Relaxed surfaces of CdZnRh4Te2 (I4/mmm)

Miller indices refer to the conventional cell with roughly a = 4.1 Å, c = 19.2 Å. A slab's termination, or an adsorbate's site, needn't be the most stable one. Unless it was free, the lattice is the bulk crystal's, which may come from another functional.

A (001) slab (2 Cd, 8 Rh, 4 Te and 2 Zn atoms), relaxed in r2SCAN:
16
Lattice="4.0701 0 0 0 4.0701 0 0 0 30.8806" pbc="T T F"
Te 0 0 7.187
Rh 2.035 0 8.75
Rh 0 2.035 8.75
Cd 0 0 10.575
Zn 2.035 2.035 10.574
Rh 2.035 0 12.399
Rh 0 2.035 12.399
Te 0 0 13.967
Te 2.035 2.035 16.914
Rh 2.035 0 18.482
Rh 0 2.035 18.482
Zn 0 0 20.307
Cd 2.035 2.035 20.306
Rh 2.035 0 22.131
Rh 0 2.035 22.131
Te 2.035 2.035 23.693
